Relaxed surfaces of CV2Ag6 (R-3m)

Miller indices refer to the conventional cell with roughly a = 2.9 Å, c = 55.9 Å. A slab's termination, or an adsorbate's site, needn't be the most stable one. Unless it was free, the lattice is the bulk crystal's, which may come from another functional.

A (0001) slab (6 Ag, 1 C and 2 V atoms), relaxed in r2SCAN:
9
Lattice="2.9069 0 0 -1.4534 2.5174 0 0 0 30.8765" pbc="T T F"
Ag 0 0 7.311
Ag 1.453 0.839 9.663
Ag 0 1.678 12.034
V 0 0 14.355
C 0 1.678 15.438
V 1.453 0.839 16.522
Ag 0 1.678 18.842
Ag 0 0 21.214
Ag 1.453 0.839 23.566

A (0001) slab with O added as an adsorbate (42 Ag, 7 C, 1 O and 14 V atoms), relaxed in r2SCAN with the first 35 atoms held:
64
Lattice="-1.4534 7.5523 0 -7.2672 2.5174 0 0 0 30.8765" pbc="T T F"
Ag 0 0 6.061
Ag -4.36 2.517 6.061
Ag -1.453 2.517 6.061
Ag -5.814 5.035 6.061
Ag -2.907 5.035 6.061
Ag -7.267 7.552 6.061
Ag -4.36 7.552 6.061
Ag -1.453 0.839 8.413
Ag -5.814 3.357 8.413
Ag -2.907 3.357 8.413
Ag -7.267 5.874 8.413
Ag -4.36 5.874 8.413
Ag -1.453 5.874 8.413
Ag -5.814 8.391 8.413
Ag -2.907 1.678 10.784
Ag -7.267 4.196 10.784
Ag -4.36 4.196 10.784
Ag -1.453 4.196 10.784
Ag -5.814 6.713 10.784
Ag -2.907 6.713 10.784
Ag -7.267 9.231 10.784
V 0 0 13.105
V -4.36 2.517 13.105
V -1.453 2.517 13.105
V -5.814 5.035 13.105
V -2.907 5.035 13.105
V -7.267 7.552 13.105
V -4.36 7.552 13.105
C -2.907 1.678 14.188
C -7.267 4.196 14.188
C -4.36 4.196 14.188
C -1.453 4.196 14.188
C -5.814 6.713 14.188
C -2.907 6.713 14.188
C -7.267 9.231 14.188
V -1.453 0.84 15.269
V -5.813 3.357 15.264
V -2.908 3.356 15.269
V -7.268 5.873 15.264
V -4.361 5.875 15.264
V -1.453 5.874 15.267
V -5.813 8.391 15.269
Ag -2.907 1.678 17.584
Ag -7.268 4.199 17.589
Ag -4.363 4.193 17.589
Ag -1.45 4.202 17.601
Ag -5.81 6.712 17.589
Ag -2.903 6.707 17.601
Ag -7.274 9.23 17.601
Ag -5.814 5.035 19.946
Ag -0.009 0.014 19.968
Ag -4.35 2.506 19.963
Ag -1.469 2.514 19.963
Ag -2.915 5.02 19.968
Ag -7.25 7.553 19.968
Ag -4.355 7.567 19.963
Ag -5.8 3.364 22.281
Ag -7.267 5.859 22.281
Ag -4.373 5.882 22.281
Ag -1.453 5.874 22.27
Ag -1.334 0.785 22.374
Ag -2.92 3.487 22.374
Ag -5.92 8.315 22.374
O -2.907 1.678 23.473

A (0001) slab with O added as an adsorbate (42 Ag, 7 C, 1 O and 14 V atoms), relaxed in r2SCAN with the first 35 atoms held:
64
Lattice="-1.4534 7.5523 0 -7.2672 2.5174 0 0 0 30.8765" pbc="T T F"
Ag 0 0 6.061
Ag -4.36 2.517 6.061
Ag -1.453 2.517 6.061
Ag -5.814 5.035 6.061
Ag -2.907 5.035 6.061
Ag -7.267 7.552 6.061
Ag -4.36 7.552 6.061
Ag -1.453 0.839 8.413
Ag -5.814 3.357 8.413
Ag -2.907 3.357 8.413
Ag -7.267 5.874 8.413
Ag -4.36 5.874 8.413
Ag -1.453 5.874 8.413
Ag -5.814 8.391 8.413
Ag -2.907 1.678 10.784
Ag -7.267 4.196 10.784
Ag -4.36 4.196 10.784
Ag -1.453 4.196 10.784
Ag -5.814 6.713 10.784
Ag -2.907 6.713 10.784
Ag -7.267 9.231 10.784
V 0 0 13.105
V -4.36 2.517 13.105
V -1.453 2.517 13.105
V -5.814 5.035 13.105
V -2.907 5.035 13.105
V -7.267 7.552 13.105
V -4.36 7.552 13.105
C -2.907 1.678 14.188
C -7.267 4.196 14.188
C -4.36 4.196 14.188
C -1.453 4.196 14.188
C -5.814 6.713 14.188
C -2.907 6.713 14.188
C -7.267 9.231 14.188
V -1.45 0.838 15.269
V -5.816 3.354 15.269
V -2.907 3.357 15.258
V -7.27 5.873 15.266
V -4.358 5.872 15.266
V -1.455 5.878 15.269
V -5.813 8.394 15.266
Ag -2.91 1.683 17.583
Ag -7.261 4.196 17.603
Ag -4.355 4.196 17.583
Ag -1.456 4.191 17.583
Ag -5.814 6.713 17.599
Ag -2.91 6.718 17.603
Ag -7.27 9.225 17.603
Ag 0 0 20.007
Ag -4.382 2.526 19.953
Ag -1.449 2.494 19.953
Ag -5.792 5.021 19.962
Ag -2.889 5.05 19.953
Ag -7.29 7.541 19.962
Ag -4.359 7.578 19.962
Ag -2.907 3.357 22.247
Ag -7.257 5.867 22.281
Ag -4.359 5.887 22.281
Ag -5.825 8.386 22.281
Ag -1.573 0.895 22.409
Ag -5.706 3.432 22.409
Ag -1.442 5.743 22.409
O 0 0 23.511
